Relaxed crystal structures

Sc3MgN (Pm-3m), relaxed in r2SCAN+rVV10:
{"group": "Pm-3m", "cell": {"a": 4.503}, "sites": [["Sc", "3c", 0, 0.5, 0.5], ["Mg", "1a", 0, 0, 0], ["N", "1b", 0.5, 0.5, 0.5]]}

Ca3MgS4 (Pm-3m), relaxed in r2SCAN+rVV10:
{"group": "Pm-3m", "cell": {"a": 5.57}, "sites": [["Ca", "3c", 0, 0.5, 0.5], ["Mg", "1a", 0, 0, 0], ["S", "1b", 0.5, 0.5, 0.5], ["S", "3d", 0.5, 0, 0]]}

Ca3MgSe4 (Pm-3m), relaxed in r2SCAN+rVV10:
{"group": "Pm-3m", "cell": {"a": 5.813}, "sites": [["Ca", "3c", 0, 0.5, 0.5], ["Mg", "1a", 0, 0, 0], ["Se", "1b", 0.5, 0.5, 0.5], ["Se", "3d", 0.5, 0, 0]]}

CsMgF3 (Pm-3m), relaxed in r2SCAN+rVV10:
{"group": "Pm-3m", "cell": {"a": 4.167}, "sites": [["Cs", "1b", 0.5, 0.5, 0.5], ["Mg", "1a", 0, 0, 0], ["F", "3d", 0.5, 0, 0]]}

KMgF3 (Pm-3m), relaxed in r2SCAN+rVV10:
{"group": "Pm-3m", "cell": {"a": 3.955}, "sites": [["K", "1b", 0.5, 0.5, 0.5], ["Mg", "1a", 0, 0, 0], ["F", "3d", 0.5, 0, 0]]}

Cs2CaMgF6 (Pm-3m), relaxed in r2SCAN+rVV10:
{"group": "Pm-3m", "cell": {"a": 8.659}, "sites": [["Cs", "8g", 0.2454, 0.2454, 0.2454], ["Mg", "1a", 0, 0, 0], ["Mg", "3d", 0.5, 0, 0], ["Ca", "3c", 0, 0.5, 0.5], ["Ca", "1b", 0.5, 0.5, 0.5], ["F", "6e", 0.2427, 0, 0], ["F", "12h", 0.2312, 0.5, 0], ["F", "6f", 0.2479, 0.5, 0.5]]}

Cs2SrMgF6 (Pm-3m), relaxed in r2SCAN+rVV10:
{"group": "Pm-3m", "cell": {"a": 8.934}, "sites": [["Cs", "8g", 0.2411, 0.2411, 0.2411], ["Mg", "1a", 0, 0, 0], ["Mg", "3d", 0.5, 0, 0], ["Sr", "3c", 0, 0.5, 0.5], ["Sr", "1b", 0.5, 0.5, 0.5], ["F", "6e", 0.2362, 0, 0], ["F", "12h", 0.2216, 0.5, 0], ["F", "6f", 0.2476, 0.5, 0.5]]}
